Relaxed crystal structures

BaGa2As2O7 (R32), relaxed in HSE06:
{"group": "R32", "cell": {"a": 5.359, "c": 25.183}, "sites": [["Ba", "3a", 0, 0, 0], ["Ga", "6c", 0, 0, 0.43], ["As", "6c", 0, 0, 0.2305], ["O", "3b", 0, 0, 0.5], ["O", "18f", 0.0191, 0.5961, 0.9331]]}
